Relaxed point defects in Pb3TiO5 (P21)

Each is one defect in a periodic cell, named by the atoms that it adds and removes. Nearby atoms may have rearranged, and its site needn't be the most stable one. Unless it was free, the lattice is the bulk crystal's, which may come from another functional.

K in place of one Pb atom (KO40Pb23Ti8, charge -1), loosely relaxed in r2SCAN:
72
Lattice="-0.6707 0 11.2791 10.5827 0 5.5965 -0.3353 10.5599 5.6396" pbc="T T T"
Pb 2.636 0.174 2.486
Pb -0.091 2.77 2.836
O 1.544 3.704 4.425
O 0.768 8.221 5.01
O 2.962 6.294 5.448
Pb 5.055 5.178 5.586
O 7.423 1.049 5.781
Ti 7.73 2.828 5.84
O 1.896 1.104 5.909
Ti 2.247 2.871 5.906
O 4.03 3.215 6.193
O 3.147 8.983 6.844
O 6.826 3.528 7.275
O 1.327 3.625 7.302
Pb 2.367 0.093 8.234
Pb 7.874 0.082 8.152
O 0.194 10.208 8.172
Pb 4.804 8.077 8.396
Pb -0.435 2.817 8.452
Pb 5.034 2.787 8.471
Pb 2.079 5.419 8.715
Pb 7.543 5.397 8.651
O 4.167 4.759 9.01
O 9.621 4.763 8.988
O 3.098 8.91 9.614
O 8.575 8.905 9.561
O 6.67 3.749 10.023
O 1.199 3.765 10.05
O 5.88 8.513 10.687
O 0.436 8.461 10.83
O 8.01 6.377 10.961
Ti 2.223 8.157 11.034
Ti 7.665 8.158 10.966
O 2.596 6.383 11.055
Pb 10.141 5.24 11.168
Pb 4.74 5.268 11.177
Pb -0.557 10.446 11.324
Pb 4.882 10.476 11.308
O 6.965 1.128 11.465
O 1.731 1.173 11.468
Ti 1.954 2.927 11.521
Ti 7.36 2.888 11.495
O 9.142 3.233 11.786
O 3.73 3.339 11.82
O 8.307 8.945 12.483
O 2.948 9.034 12.484
O 6.468 3.643 12.906
O 1.005 3.594 12.953
O 5.424 10.042 13.497
O -0.044 10.027 13.562
Pb 7.465 0.1 13.758
Pb 4.692 2.796 14.037
Pb 10.078 8.174 13.955
Pb 4.568 8.071 14.061
Pb 1.747 5.376 14.381
Pb 7.199 5.412 14.357
O 9.283 4.771 14.635
O 3.834 4.73 14.686
O 2.784 8.822 15.241
O 8.274 8.841 15.215
O 6.354 3.699 15.664
O 5.556 8.505 16.319
Ti 1.845 8.059 16.64
Ti 7.336 8.14 16.618
K 9.841 0.117 16.728
O 7.676 6.358 16.701
Pb 9.829 5.203 16.825
Pb 4.483 10.456 16.929
O 8.846 3.178 17.368
O 8.005 9.035 18.064
O 5.051 10.005 19.094
Pb 9.698 8.05 19.723

K in place of one Pb atom (KO40Pb23Ti8, charge +1), loosely relaxed in r2SCAN:
72
Lattice="-0.6707 0 11.2791 10.5827 0 5.5965 -0.3353 10.5599 5.6396" pbc="T T T"
Pb 0.079 0.011 0.071
Pb 2.705 0.147 2.507
O 1.418 3.832 4.498
O 0.691 8.436 5.037
O 2.838 6.359 5.465
Pb -0.264 5.223 5.712
Ti 7.678 2.87 5.808
O 7.287 1.099 5.928
Ti 2.177 2.906 5.891
O 1.787 1.129 5.968
O 3.968 3.244 6.153
O 3.169 8.961 6.872
O 6.878 3.723 7.239
O 1.284 3.718 7.28
O 0.217 10.159 7.901
Pb 7.775 0.117 8.225
Pb 5.102 2.838 8.381
Pb 4.845 8.078 8.412
K 10.265 2.625 8.513
Pb -0.4 2.784 8.464
Pb 2.132 5.429 8.742
Pb 7.433 5.56 8.755
O 9.85 5.948 8.808
O 4.233 4.778 9.028
O 3.141 8.919 9.618
O 8.509 8.871 9.697
O 1.206 3.721 10.028
O 6.823 3.692 9.953
O 0.488 8.508 10.71
O 5.817 8.511 10.786
Ti 2.258 8.148 11.022
O 2.613 6.373 11.054
O 7.91 6.363 11.096
Ti 7.569 8.124 11.122
Pb 4.687 5.171 11.242
O 1.54 1.018 11.425
O 7.121 1.013 11.427
Ti 7.447 2.818 11.44
Pb -0.577 10.371 11.406
Pb 4.833 10.504 11.373
Ti 1.939 2.816 11.476
O 9.22 3.228 11.642
O 3.737 3.144 11.696
O 2.946 8.998 12.504
O 8.265 8.958 12.597
O 1.117 3.522 12.896
O 6.512 3.495 12.858
O 0.009 9.615 13.565
O 5.368 10.026 13.585
Pb 7.475 0.087 13.774
Pb 2.045 10.552 13.9
Pb 4.663 2.745 14.024
Pb 4.584 8.012 14.085
Pb 10.018 8.115 14.073
Pb 1.624 5.29 14.229
Pb 7.198 5.329 14.253
O 9.313 4.744 14.53
O 3.743 4.693 14.579
O 2.826 8.81 15.288
O 8.342 8.919 15.37
O 6.255 3.678 15.607
O 5.622 8.477 16.361
O 7.677 6.306 16.562
Pb 4.31 5.177 16.733
Ti 1.844 8.102 16.664
Ti 7.38 8.059 16.674
Pb 9.835 5.08 16.783
Pb 4.614 10.467 16.882
O 8.803 3.112 17.151
O 8.075 8.744 18.284
O 5.079 10.021 19.092
Pb 9.503 8.014 19.96

K in place of one Pb atom (KO40Pb23Ti8, atomic moments summing to 0.8 μB), loosely relaxed in r2SCAN:
72
Lattice="-0.6707 0 11.2791 10.5827 0 5.5965 -0.3353 10.5599 5.6396" pbc="T T T"
Pb 2.594 0.031 2.36
Pb -0.099 2.78 2.848
O 1.543 3.699 4.424
O 0.761 8.225 5.016
O 2.947 6.278 5.442
Pb 5.054 5.176 5.6
O 7.46 1.039 5.801
Ti 7.736 2.825 5.847
O 1.899 1.091 5.903
Ti 2.244 2.862 5.907
O 4.026 3.214 6.197
O 3.143 8.936 6.855
O 6.837 3.515 7.287
O 1.32 3.609 7.305
O 0.207 10.156 8.123
Pb 2.353 0.1 8.227
Pb 7.862 0.092 8.169
Pb -0.461 2.821 8.432
Pb 4.852 8.09 8.442
Pb 5.027 2.772 8.463
Pb 2.095 5.401 8.706
Pb 7.542 5.393 8.655
O 4.185 4.759 8.998
O 9.622 4.755 8.991
O 8.571 8.929 9.573
O 3.135 9.07 9.59
O 6.656 3.755 10.039
O 1.228 3.736 10.075
O 5.877 8.54 10.695
O 0.455 8.486 10.789
O 8.011 6.399 10.954
O 2.651 6.474 10.96
Ti 2.242 8.232 11
Ti 7.665 8.177 10.974
Pb 10.131 5.239 11.172
Pb 4.762 5.288 11.159
Pb -0.574 10.447 11.343
Pb 4.903 10.524 11.337
O 6.981 1.107 11.435
Ti 7.345 2.878 11.5
O 1.748 1.135 11.62
Ti 1.955 2.943 11.562
O 9.124 3.231 11.795
O 3.71 3.378 11.849
O 8.331 8.958 12.494
O 2.941 9.057 12.482
O 6.44 3.598 12.923
O 1.001 3.615 12.961
O 5.424 10.044 13.515
O -0.055 10.015 13.566
Pb 7.465 0.106 13.754
Pb 4.564 8.061 14.046
Pb 10.022 8.114 13.965
Pb 4.653 2.799 14.062
Pb 1.754 5.391 14.411
Pb 7.187 5.383 14.367
O 9.295 4.788 14.619
O 3.845 4.748 14.695
O 2.773 8.816 15.237
O 8.291 8.84 15.229
O 6.33 3.676 15.669
O 5.566 8.484 16.302
Ti 1.836 8.039 16.624
Ti 7.343 8.125 16.62
K 9.768 0.138 16.703
O 7.682 6.343 16.688
Pb 9.82 5.204 16.817
Pb 4.557 10.458 16.881
O 8.853 3.181 17.363
O 7.995 9.025 18.072
O 5.05 10.001 19.068
Pb 9.679 8.031 19.731
